Relaxed point defects in Ag2InGaO4 (P-3m1)

Each is one defect in a periodic cell, named by the atoms that it adds and removes. Nearby atoms may have rearranged, and its site needn't be the most stable one. Unless it was free, the lattice is the bulk crystal's, which may come from another functional.

In in place of one O atom (Ag24Ga12In13O47, charge +1), loosely relaxed in r2SCAN:
96
Lattice="9.3859 5.4189 0 0 10.8379 0 0 0 12.581" pbc="T T T"
In 1.558 2.659 0.022
In 7.892 8.082 0.064
O 1.602 4.505 1.108
O 0.029 7.217 1.146
O 3.164 7.202 1.149
O 1.564 9.931 1.107
O 7.841 9.939 1.115
O 7.886 15.359 1.109
O 4.721 4.499 1.153
O 6.295 7.192 1.176
O 4.723 9.918 1.157
O 3.148 12.616 1.163
O 6.273 12.632 1.15
Ag 0.098 1.314 2.104
Ag 3.068 1.827 3.247
Ag 4.778 4.585 3.23
Ag 1.955 4.815 3.181
Ag 0.012 7.223 3.221
Ag 3.198 7.325 3.222
Ag 1.557 9.901 3.194
Ag 4.59 9.958 3.23
Ag 7.365 10.417 3.162
Ag 6.132 12.836 3.217
Ag 7.852 15.363 3.194
Ag 6.307 7.253 3.261
In 9.253 8.654 3.847
O 3.098 1.826 5.339
O 1.487 4.481 5.316
O 4.66 4.536 5.316
O 7.795 4.54 5.285
O 3.108 7.233 5.304
O 4.684 9.947 5.318
O 7.857 9.904 5.318
O 1.546 9.951 5.284
O 9.362 12.647 5.303
O 6.226 12.664 5.298
O 6.241 7.25 5.355
O 9.352 7.273 5.456
Ga 7.793 13.567 6.25
Ga 4.67 2.721 6.279
Ga 3.112 5.434 6.297
Ga 6.225 5.427 6.278
Ga 9.362 5.416 6.266
Ga 1.544 8.146 6.253
Ga 4.664 8.138 6.285
Ga 3.114 10.843 6.269
Ga 6.224 10.859 6.3
Ga 9.363 10.873 6.331
Ga 1.57 2.699 6.41
Ga 7.763 8.113 6.451
O 6.235 3.623 7.217
O 1.551 6.336 7.22
O 4.659 6.334 7.238
O 3.104 9.039 7.217
O 1.562 11.711 7.233
O 4.678 11.755 7.23
O 7.785 11.76 7.216
O 9.363 14.457 7.191
O 3.116 3.636 7.253
O 7.778 6.288 7.253
O 6.224 9.063 7.27
O 9.363 9.072 7.306
Ag 1.571 6.332 9.322
Ag 4.681 6.317 9.334
Ag 7.762 6.297 9.323
Ag 3.14 9.02 9.325
Ag 1.629 11.71 9.3
Ag 4.705 11.735 9.328
Ag 7.811 11.756 9.321
Ag 6.252 14.442 9.324
Ag 9.383 14.417 9.278
Ag 3.126 3.606 9.354
Ag 6.256 9.025 9.376
Ag 9.382 9.049 9.385
O 0.022 3.579 11.448
O 3.126 3.559 11.436
O 1.59 6.311 11.403
O 4.719 6.3 11.418
O 7.799 6.325 11.379
O 0.028 8.965 11.363
O 3.17 9.007 11.417
O 1.654 11.729 11.354
O 4.726 11.718 11.414
O 7.852 11.737 11.403
O 6.279 14.431 11.415
O 6.323 8.971 11.457
In 0.033 10.803 12.338
In 3.156 5.393 12.538
In 6.287 10.814 12.536
In 0.026 5.41 12.56
In 6.278 5.396 12.573
In 1.602 8.103 12.565
In 4.734 8.105 12.579
In 3.169 10.812 12.57
In 4.711 13.527 12.566
In 7.842 13.526 12.573

In in place of one O atom (Ag24Ga12In13O47, charge +3), loosely relaxed in r2SCAN:
96
Lattice="9.3859 5.4189 0 0 10.8379 0 0 0 12.581" pbc="T T T"
In 0.033 5.46 -0.001
In 3.173 5.471 0.029
In 4.724 8.177 0.041
In 3.162 10.886 0.029
In 6.289 10.887 0.048
In 4.731 2.752 0.08
In 1.603 8.165 0.053
In 7.862 13.592 0.077
O 0.002 1.775 0.969
O 1.596 4.551 1.145
O 7.865 9.936 1.145
O 1.516 10.033 1.125
O 3.12 1.852 1.197
O 4.755 4.579 1.208
O 7.948 4.699 1.213
O 0.032 7.264 1.21
O 3.171 7.275 1.214
O 6.36 7.269 1.164
O 4.716 9.977 1.208
O 6.3 12.695 1.242
In 8.777 6.253 2.703
Ag 1.757 4.717 3.205
Ag 6.155 7.3 3.245
Ag 1.58 9.875 3.21
Ag 7.738 9.971 3.221
Ag 3.068 1.859 3.279
Ag 4.702 4.533 3.272
Ag 0.028 7.152 3.274
Ag 3.153 7.276 3.277
Ag 4.642 9.932 3.272
Ag 6.114 12.478 3.295
Ag 7.566 14.788 3.281
Ag 0.25 2.719 4.237
O 1.551 4.458 5.329
O 6.196 7.242 5.349
O 1.515 9.874 5.322
O 7.773 9.895 5.344
O 3.124 1.823 5.385
O 4.686 4.498 5.361
O 3.109 7.195 5.361
O 4.644 9.924 5.359
O 6.222 12.597 5.381
O 9.365 12.578 5.358
O 7.8 15.254 5.367
Ga 3.164 5.432 6.342
Ga 6.241 5.388 6.276
Ga 1.554 8.047 6.316
Ga 4.622 8.122 6.33
Ga 3.097 10.809 6.283
Ga 6.183 10.84 6.349
Ga 9.361 10.81 6.3
Ga 4.725 13.534 6.345
Ga 7.786 13.461 6.349
Ga 7.619 8.19 6.389
Ga 9.364 16.017 6.359
Ga 1.738 2.749 6.493
O 1.437 0.906 7.121
O 7.919 6.351 7.065
O 9.371 8.884 7.128
O 3.184 3.646 7.329
O 1.556 6.24 7.264
O 4.712 6.319 7.277
O 3.067 9.02 7.271
O 6.17 9.047 7.302
O 4.631 11.729 7.297
O 7.799 11.667 7.284
O 9.376 14.336 7.289
O 6.261 14.434 7.296
Ag 7.838 6.346 9.21
Ag 1.577 0.922 9.252
Ag 0.01 3.584 9.282
Ag 3.202 3.657 9.42
Ag 1.586 6.299 9.376
Ag 4.719 6.347 9.38
Ag 0.004 8.929 9.365
Ag 3.108 9.043 9.384
Ag 6.199 9.074 9.388
Ag 7.817 11.718 9.395
Ag 4.683 11.763 9.403
Ag 6.29 14.453 9.408
O 1.68 0.974 11.33
O 7.8 6.356 11.302
O 0.06 3.668 11.374
O 0.02 8.981 11.424
O 6.244 9.101 11.444
O 3.21 3.667 11.476
O 1.608 6.373 11.46
O 4.725 6.381 11.463
O 3.149 9.076 11.473
O 4.736 11.8 11.489
O 7.844 11.796 11.477
O 6.318 14.483 11.508
In 0.062 10.866 12.259
In 7.844 8.19 12.445
In 1.616 2.762 12.544
In 6.294 5.472 12.576

In in place of one O atom (Ag24Ga12In13O47, charge +2, atomic moments summing to 0.8 μB), loosely relaxed in r2SCAN:
96
Lattice="9.3859 5.4189 0 0 10.8379 0 0 0 12.581" pbc="T T T"
In 1.585 2.696 0.008
In 6.278 5.412 0.004
In 4.724 8.122 0.002
In 7.86 8.115 0.053
O 1.599 4.516 1.125
O 0.027 7.233 1.149
O 1.519 9.98 1.097
O 7.84 9.95 1.131
O 7.922 15.403 1.097
O 4.722 4.513 1.16
O 3.159 7.223 1.159
O 6.306 7.211 1.183
O 4.717 9.933 1.162
O 3.129 12.635 1.165
O 6.27 12.649 1.157
Ag 0.127 1.201 2.126
Ag 4.761 4.575 3.235
Ag 1.91 4.802 3.191
Ag 0.01 7.23 3.224
Ag 3.201 7.309 3.23
Ag 1.576 9.862 3.199
Ag 4.604 9.958 3.237
Ag 7.402 10.399 3.17
Ag 6.138 12.819 3.224
Ag 7.842 15.343 3.195
Ag 3.078 1.822 3.253
Ag 6.294 7.248 3.27
In 9.249 8.605 3.808
O 3.097 1.82 5.341
O 1.474 4.459 5.29
O 4.66 4.531 5.317
O 7.797 4.53 5.285
O 3.114 7.223 5.307
O 1.55 9.937 5.287
O 4.686 9.943 5.322
O 7.874 9.876 5.285
O 9.364 12.633 5.301
O 6.224 12.653 5.301
O 6.246 7.242 5.357
O 9.356 7.27 5.417
Ga 7.793 13.553 6.248
Ga 4.668 2.717 6.282
Ga 3.126 5.433 6.304
Ga 6.233 5.419 6.28
Ga 1.549 8.13 6.254
Ga 4.668 8.134 6.289
Ga 3.111 10.837 6.274
Ga 6.214 10.857 6.307
Ga 9.365 10.86 6.32
Ga 9.365 16.235 6.262
Ga 1.571 2.693 6.402
Ga 7.766 8.107 6.445
O 3.108 3.638 7.247
O 6.238 3.615 7.218
O 1.554 6.314 7.213
O 4.672 6.331 7.243
O 7.798 6.286 7.247
O 3.106 9.032 7.222
O 1.545 11.71 7.228
O 7.786 11.735 7.207
O 4.67 11.754 7.237
O 9.364 14.44 7.186
O 6.234 9.064 7.263
O 9.363 9.058 7.298
Ag 3.134 3.622 9.347
Ag 1.575 6.317 9.32
Ag 4.691 6.327 9.338
Ag 7.784 6.319 9.323
Ag 3.132 9.026 9.328
Ag 1.611 11.73 9.302
Ag 4.694 11.744 9.332
Ag 7.807 11.742 9.319
Ag 6.26 14.449 9.326
Ag 9.384 14.387 9.261
Ag 6.254 9.037 9.368
Ag 9.381 9.038 9.389
O 0.025 8.931 11.34
O 3.138 3.588 11.433
O 1.591 6.313 11.409
O 4.728 6.32 11.427
O 7.809 6.36 11.397
O 3.155 9.028 11.427
O 4.712 11.737 11.42
O 7.846 11.739 11.409
O 1.633 11.764 11.376
O 6.289 14.453 11.424
O 0.018 3.574 11.474
O 6.308 8.996 11.453
In 0.026 10.774 12.26
In 3.162 5.417 12.546
In 6.276 10.835 12.539
In 0.024 5.426 12.562
In 1.6 8.111 12.57
In 3.163 10.828 12.58
In 4.715 13.544 12.568
In 7.837 13.533 12.579

In in place of one Ag atom (Ag23Ga12In13O48, charge +2), loosely relaxed in r2SCAN:
96
Lattice="9.3859 5.4189 0 0 10.8379 0 0 0 12.581" pbc="T T T"
In 4.696 2.713 0.011
In 3.134 5.42 0.01
In 6.255 5.418 0.011
In 1.562 8.12 0.01
In 4.687 8.131 0.013
In 3.129 10.835 0.008
In 6.249 10.839 0.012
In 9.384 10.838 0.009
In 7.822 13.54 0.012
O 3.1 1.811 1.172
O 1.554 4.487 1.175
O 4.692 4.515 1.174
O 7.838 4.534 1.172
O 3.125 7.222 1.174
O 6.28 7.23 1.171
O 9.385 7.226 1.227
O 4.688 9.935 1.172
O 7.828 9.909 1.172
O 1.546 9.952 1.17
O 6.255 12.643 1.174
O 9.384 12.64 1.174
Ag 3.11 1.811 3.237
In 0.048 1.87 3.226
Ag 1.559 4.493 3.237
Ag 4.704 4.522 3.246
Ag 7.844 4.542 3.237
Ag 3.124 7.219 3.246
Ag 6.277 7.234 3.239
Ag 1.548 9.948 3.237
Ag 4.684 9.938 3.247
Ag 7.82 9.916 3.239
Ag 9.383 12.637 3.246
Ag 6.258 12.65 3.246
O 9.385 7.225 5.233
O 3.115 1.814 5.311
O 1.562 4.496 5.306
O 4.7 4.521 5.327
O 7.835 4.525 5.311
O 3.126 7.223 5.327
O 6.268 7.234 5.315
O 1.551 9.942 5.313
O 4.684 9.94 5.331
O 7.82 9.917 5.313
O 6.257 12.645 5.327
O 9.384 12.633 5.328
Ga 1.605 2.729 6.325
Ga 4.711 2.72 6.291
Ga 3.143 5.428 6.291
Ga 6.262 5.423 6.285
Ga 1.562 8.111 6.29
Ga 4.675 8.138 6.292
Ga 7.779 8.148 6.321
Ga 0 10.79 6.316
Ga 3.125 10.839 6.285
Ga 6.243 10.846 6.292
Ga 9.382 10.83 6.286
Ga 7.822 13.531 6.29
O 1.534 0.919 7.214
O 0.001 3.576 7.213
O 3.145 3.623 7.242
O 1.565 6.294 7.236
O 4.71 6.335 7.239
O 7.854 6.338 7.213
O 0 9.01 7.242
O 3.105 9.038 7.24
O 6.24 9.042 7.245
O 7.819 11.718 7.239
O 4.675 11.757 7.239
O 6.28 14.462 7.238
Ag 1.551 0.906 9.33
Ag 3.152 3.626 9.339
Ag 1.568 6.301 9.343
Ag 4.706 6.334 9.344
Ag 7.834 6.326 9.331
Ag 0 9.004 9.34
Ag 3.111 9.033 9.345
Ag 6.234 9.044 9.341
Ag 9.385 9.017 9.33
Ag 7.815 11.723 9.344
Ag 4.68 11.755 9.344
Ag 6.276 14.455 9.345
O 1.551 0.907 11.436
O 3.149 3.624 11.426
O 1.566 6.306 11.441
O 4.702 6.329 11.441
O 7.834 6.328 11.439
O 3.117 9.032 11.44
O 6.235 9.043 11.427
O 9.384 9.017 11.437
O 4.683 11.749 11.44
O 7.817 11.728 11.441
O 9.384 14.424 11.426
O 6.268 14.453 11.442
In 1.588 2.722 12.535
In 7.795 8.141 12.541
In -0.001 10.807 12.544

In in place of one Ag atom (Ag23Ga12In13O48, charge +1, atomic moments summing to 0.8 μB), loosely relaxed in r2SCAN:
96
Lattice="9.3859 5.4189 0 0 10.8379 0 0 0 12.581" pbc="T T T"
In 3.13 5.414 0.005
In 6.248 5.412 0.009
In 1.559 8.121 0.009
In 4.689 8.126 0.01
In 3.13 10.83 0.001
In 6.249 10.832 0.008
In 9.381 10.838 0.001
In 4.691 13.545 0.007
In 7.819 13.54 0.01
O 9.378 7.217 1.118
O 3.103 1.808 1.157
O 1.555 4.49 1.156
O 4.687 4.51 1.174
O 7.83 4.524 1.16
O 3.123 7.218 1.172
O 6.271 7.226 1.16
O 1.548 9.945 1.158
O 4.687 9.931 1.172
O 7.823 9.91 1.158
O 6.251 12.638 1.173
O 9.382 12.636 1.173
Ag 3.122 1.809 3.239
In 0.117 1.955 3.217
Ag 1.573 4.519 3.239
Ag 4.704 4.52 3.249
Ag 7.841 4.538 3.239
Ag 3.128 7.223 3.247
Ag 6.278 7.233 3.24
Ag 1.548 9.948 3.239
Ag 4.685 9.934 3.249
Ag 7.817 9.921 3.24
Ag 6.255 12.643 3.247
Ag 9.381 12.641 3.248
O 3.123 1.811 5.328
O 1.563 4.51 5.327
O 4.695 4.519 5.331
O 7.828 4.522 5.325
O 0 7.224 5.331
O 3.128 7.225 5.328
O 6.263 7.23 5.327
O 9.382 7.221 5.327
O 1.56 9.941 5.326
O 4.691 9.938 5.334
O 7.823 9.929 5.328
O 6.258 12.645 5.328
Ga 1.577 2.716 6.324
Ga 3.134 5.426 6.296
Ga 6.258 5.42 6.293
Ga 1.567 8.125 6.294
Ga 4.687 8.131 6.293
Ga 7.808 8.134 6.316
Ga 3.13 10.837 6.295
Ga 6.254 10.844 6.295
Ga 9.385 10.843 6.296
Ga 7.82 13.545 6.293
Ga 4.703 13.551 6.295
Ga 9.385 16.24 6.312
O 1.563 0.904 7.241
O 0.001 3.613 7.24
O 3.133 3.615 7.241
O 6.265 3.616 7.245
O 1.566 6.318 7.244
O 4.698 6.327 7.244
O 7.825 6.323 7.242
O 0.001 9.029 7.241
O 3.124 9.032 7.246
O 6.256 9.034 7.241
O 4.69 11.748 7.244
O 7.82 11.739 7.245
Ag 3.147 3.621 9.335
Ag 1.567 6.319 9.347
Ag 4.693 6.325 9.347
Ag 7.806 6.309 9.333
Ag 3.122 9.023 9.348
Ag 6.236 9.04 9.335
Ag 9.383 9.045 9.332
Ag 1.575 11.728 9.332
Ag 4.692 11.744 9.347
Ag 7.813 11.738 9.348
Ag 6.26 14.445 9.348
Ag 9.384 14.426 9.337
O 3.145 3.619 11.419
O 1.565 6.313 11.44
O 4.692 6.322 11.439
O 7.81 6.31 11.416
O 3.121 9.023 11.44
O 6.233 9.038 11.419
O 9.38 9.035 11.415
O 1.567 11.728 11.414
O 4.689 11.742 11.439
O 7.813 11.733 11.441
O 6.259 14.445 11.442
O 9.382 14.421 11.422
In 1.576 2.711 12.517
In 7.798 8.131 12.525
In 9.381 16.231 12.53
